Relaxed structures from a DFT study of F on O's site in amorphous In-Ga-Zn oxide (In:Ga:Zn = 4:1:1)

They can include metastable forms and reference structures, such as a clean host or a free molecule. Learned potentials proposed many of the starting structures, and made any amorphous part.

A periodic cell (FGa12In48O101Zn12, charge +1), relaxed in r2SCAN:
174
Lattice="13.1555 0 0 0 13.1555 0 0 0 13.1555" pbc="T T T"
O 1.104 0.538 0.209
O 5.003 3.35 0.259
In 7.051 6.874 0.392
In 3.322 7.434 0.394
In 8.839 3.681 0.473
O 9.65 11.058 0.584
O 2.436 5.524 0.701
Ga 11.453 1.443 0.823
In 6.03 1.593 0.825
O 2.517 11.5 0.886
O 9.631 1.694 0.995
In 3.003 0.448 1.138
O 12.089 5.181 1.142
In 10.493 6.588 1.124
O 0.987 8.086 1.095
O 11.657 12.823 1.224
In 0.433 11.91 1.287
O 5.481 10.952 1.406
O 7.467 0.142 1.564
In 3.812 4.216 1.643
O 8.859 7.912 1.558
O 7.387 3.014 1.851
In 0.651 6.133 1.903
In 3.71 10.098 2.046
O 9.708 4.678 2.136
O 6.405 5.885 2.07
O 2.773 2.409 2.218
O 12.066 2.427 2.272
O 4.784 0.527 2.435
O 3.788 8.025 2.357
In 10.46 11.431 2.487
Ga 11.592 4.186 2.64
O 12.381 10.618 2.558
O 1.323 0.066 2.92
In 8.611 1.471 2.883
O 11.881 7.245 2.867
In 6.348 12.066 2.892
In 0.112 8.843 3.138
In 0.838 2.231 3.173
O 0.633 4.399 3.213
In 7.758 4.801 3.221
O 8.507 10.895 3.287
In 5.193 6.988 3.441
In 8.408 8.703 3.446
O 2.012 10.104 3.413
O 3.928 5.104 3.516
O 6.349 8.76 3.512
O 10.137 0.019 3.807
O 1.511 7.042 3.868
In 3.827 1.662 3.954
O 7.339 0.333 4.279
O 8.708 6.521 4.252
O 8.399 3.065 4.413
O 11.221 4.633 4.447
O 5.155 11.103 4.352
O 5.416 2.838 4.468
In 2.108 5.105 4.618
In 10.805 6.848 4.609
In 1.624 11.93 4.576
O 10.162 8.882 4.676
O 6.3 5.644 4.78
Zn 8.677 12.149 4.795
O 12.877 1.972 4.966
O 2.279 2.835 5.018
In 2.497 8.688 4.99
In 11.702 0.328 5.135
O 3.05 0.268 5.295
Ga 5.915 9.561 5.263
Ga 5.103 4.38 5.43
O 4.574 8.163 5.436
O 0.191 8.832 5.403
Zn 9.532 4.107 5.529
O 12.895 11.836 5.453
In 6.96 1.95 5.663
O 7.506 8.589 5.807
Ga 7.43 6.702 5.867
In 12.489 3.779 6.023
O 2.739 10.662 5.954
O 3.745 5.349 6.245
In 4.49 12.138 6.155
O 0.948 5.123 6.428
In 9.344 9.31 6.544
O 8.895 11.418 6.509
Ga 1.921 1.856 6.6
O 11.444 6.547 6.599
Zn 12.733 10.245 6.618
O 8.443 5.369 6.674
In 0.313 7.167 6.736
O 5.682 0.625 6.886
O 6 3.584 6.927
O 2.394 7.682 6.855
O 5.94 10.766 6.891
O 10.663 3.663 7.041
O 11.129 0.443 7.139
O 8.316 1.271 7.079
Ga 4.262 7.104 7.059
O 6.15 6.761 7.399
O 1.466 0.291 7.53
O 0.323 2.63 7.535
O 11.056 9.918 7.656
Zn 10.53 11.796 7.729
In 7.467 12.579 7.652
Zn 9.924 2.036 7.811
O 3.149 2.71 7.796
Ga 2.494 10.576 7.777
In 2.621 4.764 8.02
In 10.086 5.715 8.018
Zn 12.829 0.406 8.121
O 9.064 7.902 8.13
O 0.77 10.334 8.212
O 3.648 11.993 8.223
In 5.122 2.086 8.335
In 7.048 4.742 8.38
O 3.594 9.326 8.655
O 3.731 6.456 8.836
O 0.431 7.145 8.802
Zn 7.194 7.818 8.856
In 5.165 10.68 9.082
O 8.922 4.495 9.216
O 9.105 11.975 9.169
Ga 0.3 3.1 9.308
In 2.493 0.273 9.38
O 11.934 12.381 9.443
In 2.183 8.02 9.459
In 10.485 8.692 9.524
O 6.529 12.286 9.465
O 6.433 3.063 9.607
O 1.313 4.614 9.637
O 6.83 9.537 9.585
O 9.82 1.627 9.719
O 11.932 3.931 9.882
O 10.589 6.565 9.944
O 6.904 6.205 10.024
O 4.248 1.173 10.056
Ga 10.319 13.06 10.089
O 0.797 1.539 10.158
In 12.55 5.951 10.16
In 0.1 10.807 10.21
Ga 7.957 10.874 10.277
O 12.192 9.081 10.511
Zn 7.921 2.33 10.589
In 4.976 6.054 10.723
O 1.712 12.063 10.682
O 3.803 4.393 10.798
Zn 8.907 5.403 10.92
O 9.382 9.808 10.884
Zn 10.836 2.813 10.993
O 1.598 9.258 11.083
O 4.653 11.211 11.175
Zn 5.678 13.029 11.181
F 2.959 6.982 11.309
In 4.039 2.545 11.685
O 9.143 3.433 11.662
In 1.941 4.962 11.75
O 0.384 6.365 11.884
O 7.332 11.51 11.929
O 10.259 12.956 11.873
O 7.107 1.176 12.033
Ga 0.682 1.69 12.041
In 2.737 10.8 11.984
O 2.005 2.956 12.302
O 12.067 2.119 12.373
In 13.056 8.514 12.407
O 7.227 8.697 12.638
O 12.977 10.77 12.635
O 5.125 6.589 12.724
In 5.827 10.182 12.657
Zn 11.279 11.576 12.701
O 4.432 0.719 12.754
O 8.736 5.798 12.84
In 9.249 9.178 12.9
O 11.057 8.093 12.981
In 8.5 12.917 12.957
O 3.862 9.347 13.065

A periodic cell (FGa12In48O101Zn12, charge +1), relaxed in HSE06:
174
Lattice="13.1555 0 0 0 13.1555 0 0 0 13.1555" pbc="T T T"
O 1.129 0.527 0.192
O 4.934 3.329 0.302
In 3.565 7.345 0.33
In 7.133 6.881 0.389
In 8.864 3.694 0.478
O 9.649 11.075 0.584
O 2.467 5.574 0.68
Ga 11.447 1.462 0.84
In 6.02 1.611 0.817
O 2.493 11.471 0.854
O 9.634 1.715 1.032
In 3 0.414 1.143
O 12.13 5.236 1.171
In 10.538 6.625 1.152
O 0.834 8.141 1.164
O 11.658 12.842 1.221
In 0.421 11.917 1.272
O 5.418 10.931 1.44
O 7.442 0.146 1.556
O 8.9 7.92 1.571
In 3.699 4.16 1.658
O 7.392 3.029 1.826
In 0.698 6.179 1.916
In 3.637 10.033 1.982
O 9.73 4.693 2.123
O 6.461 5.936 2.068
O 2.741 2.361 2.245
O 12.099 2.465 2.252
O 3.837 7.976 2.286
O 4.772 0.536 2.421
In 10.462 11.456 2.48
Ga 11.611 4.214 2.632
O 12.374 10.654 2.576
O 1.307 0.048 2.911
In 8.587 1.48 2.879
O 11.843 7.263 2.917
In 6.292 12.094 2.883
In 0.069 8.86 3.131
In 0.826 2.225 3.202
O 0.704 4.408 3.183
In 7.772 4.811 3.204
O 8.553 10.881 3.279
In 5.21 6.975 3.436
In 8.419 8.708 3.441
O 2.029 10.084 3.413
O 3.928 5.086 3.489
O 6.374 8.726 3.541
O 10.142 0.025 3.813
O 1.537 7.047 3.866
In 3.812 1.633 3.97
O 7.337 0.346 4.255
O 8.706 6.501 4.265
O 8.377 3.074 4.402
O 11.237 4.64 4.437
O 5.26 11.12 4.415
O 5.385 2.801 4.502
In 2.124 5.117 4.607
In 10.785 6.845 4.633
In 1.64 11.912 4.558
O 10.126 8.857 4.712
O 6.295 5.625 4.766
Zn 8.662 12.145 4.776
O 12.822 1.998 4.957
O 2.259 2.789 5.032
In 2.48 8.687 4.999
In 11.708 0.323 5.127
O 3.099 0.176 5.23
Ga 5.922 9.544 5.277
Ga 5.116 4.362 5.436
O 4.559 8.159 5.41
O 0.186 8.823 5.403
Zn 9.528 4.111 5.514
O 12.924 11.861 5.457
In 6.954 1.931 5.663
O 7.491 8.58 5.844
Ga 7.418 6.694 5.855
In 12.473 3.798 6.025
O 2.731 10.641 5.962
O 3.745 5.332 6.222
In 4.499 12.116 6.178
O 0.949 5.133 6.398
O 8.841 11.417 6.506
O 11.461 6.521 6.6
In 9.317 9.319 6.556
Zn 12.72 10.251 6.604
Ga 1.891 1.936 6.66
O 8.445 5.381 6.679
In 0.32 7.166 6.731
O 2.401 7.662 6.84
O 5.674 0.625 6.911
O 6.024 3.576 6.923
O 5.908 10.741 6.947
O 10.652 3.653 7.023
Ga 4.262 7.082 7.024
O 11.141 0.415 7.129
O 8.312 1.242 7.061
O 6.132 6.755 7.372
O 0.33 2.699 7.545
O 1.483 0.355 7.551
O 11.033 9.934 7.644
Zn 10.473 11.797 7.72
In 7.441 12.578 7.667
Zn 9.923 2.015 7.794
O 3.167 2.772 7.794
Ga 2.478 10.578 7.783
In 2.591 4.799 7.993
In 10.085 5.735 8.008
Zn 12.835 0.309 8.105
O 9.071 7.916 8.136
O 0.743 10.405 8.201
O 3.632 11.988 8.233
In 5.112 2.102 8.337
In 7.092 4.715 8.359
O 3.546 9.342 8.697
O 3.729 6.442 8.817
O 0.46 7.143 8.79
Zn 7.184 7.821 8.822
In 5.148 10.667 9.092
O 8.957 4.503 9.208
O 9.085 11.973 9.18
Ga 0.321 3.104 9.332
In 2.495 0.26 9.4
In 2.191 8.003 9.488
In 10.481 8.702 9.528
O 6.515 12.268 9.473
O 11.927 12.38 9.473
O 6.454 3.057 9.577
O 1.333 4.625 9.635
O 6.802 9.522 9.603
O 9.826 1.623 9.708
O 11.97 3.939 9.927
O 10.625 6.577 9.909
O 6.912 6.181 9.96
O 4.226 1.203 10.058
Ga 10.304 13.057 10.09
O 0.841 1.562 10.19
In 12.568 5.963 10.151
In 0.093 10.8 10.211
Ga 7.933 10.858 10.282
O 12.182 9.092 10.512
Zn 7.914 2.325 10.605
In 5.008 5.993 10.648
O 1.716 12.031 10.665
O 3.803 4.386 10.844
Zn 8.935 5.392 10.915
O 9.354 9.788 10.882
Zn 10.834 2.81 10.986
O 1.58 9.242 11.094
O 4.647 11.203 11.193
Zn 5.658 13.031 11.179
F 3.034 6.988 11.303
In 3.989 2.537 11.716
O 9.14 3.422 11.674
In 1.943 4.983 11.743
O 0.415 6.398 11.85
O 7.318 11.508 11.934
O 10.214 12.971 11.871
O 7.089 1.173 12.043
In 2.733 10.771 11.963
Ga 0.678 1.711 12.066
O 1.979 2.997 12.341
O 12.059 2.109 12.382
In 13.041 8.534 12.422
O 5.273 6.546 12.623
O 12.953 10.788 12.628
O 7.234 8.742 12.725
In 5.823 10.205 12.688
Zn 11.266 11.617 12.7
O 4.415 0.723 12.761
O 8.778 5.798 12.83
In 9.26 9.2 12.908
O 11.043 8.101 12.967
O 3.868 9.31 13.036
In 8.472 12.909 12.957

A periodic cell (FGa12In48O101Zn12, charge -1), relaxed in r2SCAN:
174
Lattice="13.1555 0 0 0 13.1555 0 0 0 13.1555" pbc="T T T"
O 1.097 0.599 0.213
O 4.923 3.441 0.165
In 3.193 7.371 0.188
In 6.912 6.815 0.335
In 8.865 3.651 0.426
O 9.601 11.074 0.524
In 10.534 6.316 0.582
O 1.137 7.942 0.648
Ga 11.46 1.501 0.731
In 5.981 1.659 0.74
O 2.49 11.493 0.858
O 9.642 1.687 1.026
O 2.311 5.518 0.981
In 3.001 0.439 1.107
O 11.643 12.895 1.203
O 12.489 5.445 1.26
In 0.417 11.963 1.336
O 5.398 10.942 1.392
O 7.43 0.168 1.528
O 8.915 7.829 1.504
In 3.795 4.239 1.669
O 7.365 3.049 1.79
O 9.893 4.712 1.966
O 6.299 5.852 2.042
In 3.632 9.995 1.974
O 12.205 2.556 2.052
O 2.778 2.404 2.216
O 3.72 7.912 2.183
In 0.766 6.666 2.308
O 4.785 0.548 2.38
In 10.299 11.596 2.399
O 12.178 10.71 2.506
Ga 11.818 4.291 2.61
In 6.307 12.076 2.841
O 1.321 0.041 2.944
In 8.555 1.507 2.863
In 0.841 2.211 3.141
In 7.79 4.871 3.128
O 12.133 7.467 3.17
O 8.449 10.885 3.286
O 0.533 4.337 3.45
In 5.07 6.965 3.425
O 6.28 8.706 3.434
In 8.367 8.665 3.355
O 2.08 10.133 3.446
O 3.958 4.989 3.63
O 10.066 0.034 3.821
In 3.849 1.642 3.934
In 12.328 9.379 3.997
O 1.762 6.933 4.105
O 7.299 0.367 4.234
O 8.726 6.537 4.19
O 8.357 3.135 4.336
O 11.156 4.608 4.377
O 5.259 11.121 4.377
O 5.418 2.801 4.503
In 10.791 6.735 4.566
O 10.279 8.949 4.649
In 1.718 11.899 4.588
O 6.325 5.653 4.743
O 12.787 1.849 4.836
In 2.129 4.978 4.772
Zn 8.577 12.166 4.82
O 2.267 2.726 5.014
In 2.392 8.706 5.044
In 11.709 0.168 5.088
Ga 5.872 9.482 5.216
O 12.836 11.555 5.249
O 3.151 0.21 5.282
O 4.487 8.104 5.337
Ga 5.125 4.398 5.401
Zn 9.501 4.084 5.509
O 7.599 8.593 5.603
In 6.976 1.973 5.66
O 0.221 8.819 5.7
In 12.514 3.682 5.872
Ga 7.409 6.707 5.873
O 2.739 10.649 6.014
In 4.603 12.088 6.177
O 0.817 5.058 6.408
O 3.763 5.26 6.377
In 9.324 9.342 6.531
O 8.835 11.445 6.545
Ga 1.96 1.724 6.567
O 11.419 6.658 6.559
O 8.461 5.389 6.681
Zn 12.8 10.301 6.849
O 5.825 0.565 6.906
O 8.529 1.29 6.854
O 6.002 3.613 6.934
O 10.706 3.668 6.941
In 0.333 7.019 6.947
O 5.772 10.477 6.889
Ga 4.234 7.1 7.037
O 2.392 7.709 6.973
O 11.192 0.363 7.078
O 6.12 6.93 7.288
O 1.464 0.139 7.444
O 0.318 2.463 7.433
O 11.042 9.96 7.661
Zn 10.045 2.073 7.781
O 3.2 2.445 7.789
Ga 2.552 10.608 7.838
Zn 10.532 11.819 7.753
In 7.654 12.813 7.794
In 10.197 5.728 7.982
Zn 12.861 0.53 8.12
O 9.022 7.991 8.105
O 3.739 12.026 8.223
In 3.103 4.549 8.34
O 0.828 10.464 8.311
In 5.187 2.033 8.379
In 7.205 4.588 8.43
Zn 7.17 7.776 8.839
O 3.533 9.396 8.839
O 3.812 6.552 8.883
O 0.352 7.183 9.026
Ga 0.424 3.176 9.149
In 5.221 10.632 9.05
O 6.964 2.59 9.172
O 9.186 12.017 9.238
In 2.542 0.311 9.301
O 9.091 4.558 9.253
O 1.475 4.585 9.502
In 2.193 7.952 9.514
In 10.519 8.735 9.5
O 6.599 12.237 9.451
O 12.021 12.497 9.464
O 9.966 1.667 9.649
O 11.993 3.933 9.61
O 6.824 9.485 9.649
O 10.792 6.698 9.751
O 6.826 6.114 9.865
O 4.417 4.013 10.038
O 4.29 1.158 10.093
O 0.914 1.601 10.082
Ga 10.425 13.143 10.12
In 0.163 10.967 10.243
Ga 7.965 10.844 10.281
In 12.557 5.822 10.458
Zn 8.05 2.114 10.592
In 4.921 5.967 10.633
O 12.075 9.413 10.608
O 1.79 12.169 10.72
O 9.326 9.726 10.898
Zn 10.931 3.085 10.982
Zn 9.306 5.302 11
O 1.563 9.291 11.096
Zn 5.592 13.066 11.143
O 4.682 11.261 11.16
F 2.715 6.706 11.292
In 3.873 2.687 11.61
O 9.118 3.214 11.662
O 7.353 11.454 11.939
O 10.238 13.014 11.891
O 7.034 1.114 12.01
Ga 0.732 1.693 11.963
O 11.042 5.144 12.009
In 2.776 10.808 11.951
O 12.112 2.12 12.27
O 1.91 3.115 12.302
In 12.994 8.788 12.42
O 5.006 6.483 12.606
In 5.811 10.188 12.643
O 4.343 0.842 12.72
In 0.828 4.963 12.679
O 7.16 8.666 12.693
O 12.988 10.919 12.694
Zn 11.247 11.621 12.698
O 8.501 5.691 12.795
In 9.198 9.142 12.93
In 8.451 12.915 12.924
O 11.082 8.154 12.978
O 3.875 9.31 12.971

A periodic cell (FGa12In48O101Zn12, charge -1), relaxed in HSE06:
174
Lattice="13.1555 0 0 0 13.1555 0 0 0 13.1555" pbc="T T T"
O 1.123 0.602 0.209
O 4.887 3.431 0.201
In 3.205 7.372 0.192
In 6.898 6.813 0.323
In 8.875 3.656 0.435
O 9.614 11.068 0.524
In 10.536 6.319 0.573
O 1.141 7.936 0.636
In 5.989 1.67 0.73
Ga 11.463 1.502 0.756
O 2.497 11.505 0.855
O 2.312 5.527 0.955
In 3.015 0.438 1.092
O 9.655 1.708 1.054
O 11.649 12.894 1.206
O 12.481 5.454 1.252
In 0.424 11.982 1.346
O 5.389 10.935 1.408
O 7.435 0.164 1.521
O 8.99 7.843 1.519
In 3.709 4.193 1.674
O 7.372 3.044 1.779
O 9.896 4.718 1.958
In 3.623 9.987 1.951
O 12.218 2.555 2.064
O 6.355 5.887 2.052
O 2.757 2.364 2.24
O 3.773 7.915 2.155
In 0.757 6.663 2.287
O 4.791 0.566 2.36
In 10.317 11.59 2.395
O 12.191 10.723 2.548
Ga 11.839 4.293 2.602
In 6.284 12.105 2.829
In 8.557 1.509 2.856
O 1.279 0.034 2.96
In 7.807 4.872 3.12
In 0.83 2.202 3.172
O 12.141 7.451 3.182
In 8.383 8.651 3.346
O 8.505 10.854 3.279
O 0.576 4.337 3.397
In 5.082 6.95 3.412
O 2.129 10.132 3.445
O 6.312 8.668 3.456
O 3.951 4.971 3.604
O 10.086 0.021 3.82
In 3.843 1.618 3.943
In 12.308 9.351 3.991
O 1.787 6.936 4.055
O 7.323 0.374 4.218
O 8.737 6.517 4.197
O 8.35 3.135 4.331
O 11.171 4.607 4.365
O 5.371 11.128 4.41
O 5.392 2.772 4.544
In 10.796 6.718 4.563
In 1.727 11.883 4.577
In 2.128 4.984 4.744
O 6.319 5.634 4.737
O 10.286 8.919 4.663
O 12.751 1.882 4.848
Zn 8.583 12.141 4.791
O 2.257 2.695 5.022
In 2.394 8.693 5.027
In 11.723 0.175 5.077
O 3.204 0.128 5.21
Ga 5.891 9.46 5.22
O 4.484 8.096 5.311
O 12.862 11.592 5.267
Ga 5.134 4.381 5.419
Zn 9.491 4.1 5.507
O 7.615 8.584 5.615
In 6.979 1.952 5.653
O 0.218 8.811 5.681
In 12.48 3.696 5.898
Ga 7.394 6.703 5.858
O 2.733 10.627 6.01
In 4.609 12.056 6.178
O 0.786 5.076 6.336
O 3.765 5.247 6.371
O 11.422 6.641 6.548
In 9.334 9.335 6.527
O 8.815 11.433 6.535
Ga 1.935 1.811 6.622
O 8.447 5.403 6.686
Zn 12.799 10.296 6.828
O 5.827 0.542 6.907
O 8.489 1.283 6.895
O 6.032 3.6 6.939
O 10.681 3.667 6.941
In 0.334 7.014 6.948
O 2.392 7.696 6.941
O 5.733 10.437 6.908
Ga 4.225 7.091 7.011
O 11.193 0.355 7.062
O 6.104 6.947 7.261
O 1.497 0.206 7.46
O 0.304 2.494 7.458
O 11.038 9.968 7.654
Zn 10.507 11.823 7.741
Zn 10.032 2.066 7.783
O 3.243 2.497 7.774
Ga 2.549 10.594 7.826
In 7.643 12.776 7.787
In 10.154 5.804 7.977
Zn 12.862 0.522 8.101
O 9.033 8.003 8.108
O 3.729 12.011 8.223
O 0.819 10.52 8.288
In 5.202 2.007 8.361
In 3.142 4.559 8.364
In 7.215 4.576 8.436
Zn 7.158 7.782 8.81
O 3.818 6.562 8.878
O 3.499 9.399 8.862
O 0.363 7.202 9.014
In 5.199 10.62 9.058
O 6.907 2.636 9.236
Ga 0.442 3.178 9.184
O 9.097 4.601 9.246
O 9.179 11.991 9.242
In 2.549 0.293 9.317
O 1.472 4.613 9.435
O 6.592 12.215 9.44
In 2.191 7.941 9.526
In 10.526 8.761 9.511
O 12.022 12.524 9.472
O 9.933 1.651 9.654
O 12.015 3.911 9.665
O 10.839 6.74 9.709
O 6.789 9.472 9.656
O 6.808 6.113 9.83
O 4.28 1.172 10.078
O 0.962 1.619 10.113
O 4.385 4.044 10.09
Ga 10.41 13.132 10.117
In 0.165 10.976 10.216
Ga 7.945 10.816 10.284
In 12.538 5.822 10.456
Zn 8.05 2.097 10.598
In 4.929 5.981 10.623
O 12.032 9.499 10.645
O 1.787 12.151 10.714
O 9.278 9.671 10.9
Zn 10.927 3.088 11.02
Zn 9.268 5.279 11.019
O 1.538 9.298 11.09
Zn 5.579 13.064 11.137
O 4.671 11.254 11.173
F 2.72 6.723 11.294
In 3.869 2.697 11.619
O 9.103 3.217 11.675
In 2.761 10.8 11.95
O 7.339 11.436 11.937
O 10.211 12.993 11.885
O 7.037 1.09 12.02
Ga 0.738 1.718 11.986
O 11.004 5.165 11.998
O 12.112 2.102 12.292
O 1.913 3.141 12.313
In 12.993 8.815 12.428
In 0.847 5.009 12.641
O 5.015 6.519 12.577
O 4.347 0.862 12.712
In 5.8 10.189 12.659
O 13 10.922 12.739
Zn 11.26 11.634 12.701
O 8.474 5.689 12.811
O 7.163 8.691 12.782
In 9.212 9.137 12.945
In 8.437 12.877 12.922
O 11.095 8.147 12.956
O 3.862 9.316 12.964
